Relaxed structures from a DFT study of a free-standing 0.76 nm thick (100) film of Rh (Fm-3m); 4 atomic layers, with 6.9 N atoms/nm² adsorbed in an ordered layer on the top face

They can include metastable forms, forms that only their symmetry keeps from distorting, and reference structures, such as a clean host or a free molecule. Many lattices were held, and may come from another functional.

A film (1 N and 8 Rh atoms), relaxed in PBEsol:
9
Lattice="2.6902 2.6902 0 -2.6902 2.6902 0 0 0 20.7" pbc="T T F"
Rh -1.335 1.356 7.606
Rh 1.356 1.356 7.606
Rh 0.01 0.012 9.382
Rh 0.01 2.702 9.41
Rh -1.334 1.356 11.297
Rh 1.355 1.357 11.297
Rh 0.012 2.7 13.112
Rh -2.679 2.701 13.22
N -2.64 2.662 14.873

A film (1 N and 8 Rh atoms), relaxed in PBEsol:
9
Lattice="2.6902 2.6902 0 -2.6902 2.6902 0 0 0 20.7" pbc="T T F"
Rh -1.256 1.45 7.688
Rh 1.434 1.45 7.693
Rh 0.089 0.105 9.491
Rh 0.089 2.795 9.491
Rh -1.256 1.45 11.326
Rh 1.434 1.45 11.336
Rh 0.089 0.105 13.323
Rh 0.089 2.795 13.323
N 1.434 1.45 13.97

A film (1 N and 8 Rh atoms), relaxed in r2SCAN:
9
Lattice="2.6902 2.6902 0 -2.6902 2.6902 0 0 0 20.7" pbc="T T F"
Rh -1.256 1.45 7.642
Rh 1.434 1.45 7.651
Rh 0.089 0.105 9.473
Rh 0.089 2.795 9.473
Rh -1.256 1.45 11.328
Rh 1.434 1.45 11.338
Rh 0.089 0.105 13.356
Rh 0.089 2.795 13.356
N 1.434 1.45 14.025
